RbKH2Cl4 (I422)

This crystal was derived from KHBr2 (I4/mcm; itself a constructed crystal) by replacing Br by Cl, then replacing 50% of the K by Rb in an ordered pattern.

The geometry is from r2SCAN (our DFT code, 500 eV cutoff) under symmetry constraints. Single-point runs followed with the hybrid HSE06 (our DFT code). Values from PBEsol (VASP) follow a separate relaxation.

Computing times, on virtual CPUs of a shared AMD EPYC server
Method | k-points | One run
r2SCAN (our DFT code) | 5×5×5 | 31 s on 1 CPU
PBEsol (VASP) | 5×5×5 | not given
r2SCAN-L (VASP) | 5×5×5 | not given
r2SCAN+D4 (our DFT code) | 5×5×5 | 14 s on 1 CPU
DD-r2SCANH (VASP) | 3×3×3 | not given
HSE06 (our DFT code) | 3×3×3 | 26 s on 1 CPU
RPA@r2SCAN (VASP) | n/a | not given
One run is the wall time to compute the 8-atom cell from scratch, at fixed geometry with those k-points, plus any analysis of its bands, orbitals and charges, which differs between methods. One run of DD-r2SCANH (VASP) leaves out the run for its permittivity. The RPA's time for a cell covers about twenty starts of its program, on the primitive cell and several k-meshes, which count as one run.

Property | r2SCAN | HSE06 | PBEsol
Band gap (eV) | 6.19 | 6.77 | 5.39
Formation energy (eV/atom) | −1.443 | n/a | −1.326
Volume per atom (Å³) | 24.98 | n/a | 24.46
Mean static permittivity | 8.4 | n/a | 8.0
Bulk modulus (GPa) | n/a | n/a | 15
Harmonic-mean electron mass (m_e) | 0.432 | n/a | 0.418

In r2SCAN the gap is nearly direct; the valence edge is mainly Cl p; the conduction edge is mainly K s, Rb s and Cl s. The hybrid DD-r2SCANH in the program VASP disagrees on the band gap, giving 8.92 eV. Local-orbital LDA in the program CP2K disagrees on the volume per atom, giving 22.58 Å³. The cohesive energies that follow leave out zero-point motion and spin-orbit coupling. Auxiliary-field quantum Monte Carlo (AFQMC, in our DFT code with VASP) gives a cohesive energy of 2.91 ± 0.07 eV/atom at the r2SCAN geometry, while PBEsol gives 2.93, r2SCAN gives 2.87, Hartree-Fock gives 2.01 and the RPA on Hartree-Fock's orbitals gives 2.71.

At 0 K, r2SCAN finds no imaginary vibration at the zone centre. Its r2SCAN energy of mixing from KHCl2 and RbHCl2 in the I4/mcm structure is +4 meV/atom. The RPA's numerical error is about 5 meV per atom in a crystal with a clear gap and 15 in one without, or at times three times that, so it doesn't resolve smaller differences. In RPA@r2SCAN (VASP), at the r2SCAN geometry, this crystal's formation energy from the elements is −1.393 eV/atom, and its energy of mixing from KHCl2 and RbHCl2 in the I4/mcm structure is 4.7 meV/atom.

The crystal is tetragonal (I422). Its primitive cell in POSCAR format:
RbKH2Cl4
1.0
-3.5105 3.5105 4.0533
3.5105 -3.5105 4.0533
3.5105 3.5105 -4.0533
H Rb K Cl
2 1 1 4
Direct
0 0.5 0.5
0.5 0 0.5
0.75 0.75 0
0.25 0.25 0
0.1567 0.6567 0.8135
0.8433 0.3433 0.1865
0.6567 0.8433 0.5
0.3433 0.1567 0.5